Relaxed point defects in MgAuZn2 (I4/mmm)

Each is one defect in a periodic cell, named by the atoms that it adds and removes. Nearby atoms may have rearranged, and its site needn't be the most stable one. Unless it was free, the lattice is the bulk crystal's, which may come from another functional.

One Mg vacancy (Au12Mg11Zn24), relaxed in PBEsol:
47
Lattice="-6.0172 -6.0172 -3.8452 6.0172 -6.0172 -3.8452 4.0115 -4.0115 7.6904" pbc="T T T"
Zn 0 -10.146 -5.967
Mg 1.959 -10.071 -3.927
Au -0.006 -8.036 -3.871
Au -3.955 -8.075 -3.831
Au 3.957 -8.077 -3.845
Mg -1.979 -6.017 -3.845
Mg 1.979 -6.018 -3.845
Zn 6.032 -7.902 -2.094
Zn -4.12 -6.031 -2.096
Zn 4.129 -6.021 -2.121
Zn 3.973 -10.055 -1.951
Zn 1.974 -12.013 -1.93
Zn -0.011 -10.038 -1.918
Zn -1.979 -8.04 -1.911
Zn 1.962 -8.046 -1.932
Zn -0.01 -6.05 -1.894
Zn -1.978 -4.027 -1.911
Zn 1.996 -4.02 -1.918
Mg 4.031 -7.994 -0.093
Au 6.021 -6.032 -0.059
Mg 4.052 -4.057 -0.074
Mg 4.004 -12.015 -0.022
Au 1.998 -10.014 0.021
Au 6.022 -10.002 -0.018
Au -2.011 -6.043 0.018
Au 2.014 -6.032 -0.021
Mg 0.008 -4.031 0.022
Mg -0.041 -11.988 0.074
Au -2.009 -10.014 0.059
Mg -0.019 -8.052 0.093
Zn 2.016 -12.026 1.918
Zn 5.99 -12.018 1.911
Zn 4.022 -9.996 1.894
Zn 2.049 -8 1.932
Zn 5.99 -8.005 1.911
Zn 4.023 -6.008 1.918
Zn 2.037 -4.033 1.93
Zn 0.038 -5.991 1.951
Zn -0.118 -10.025 2.121
Zn 8.132 -10.015 2.096
Zn -2.021 -8.144 2.094
Au 0.055 -7.969 3.845
Au 7.966 -7.971 3.831
Mg 2.006 -2.006 3.845
Au 4.017 -8.01 3.871
Mg 2.053 -5.975 3.927
Zn 4.011 -5.9 5.967
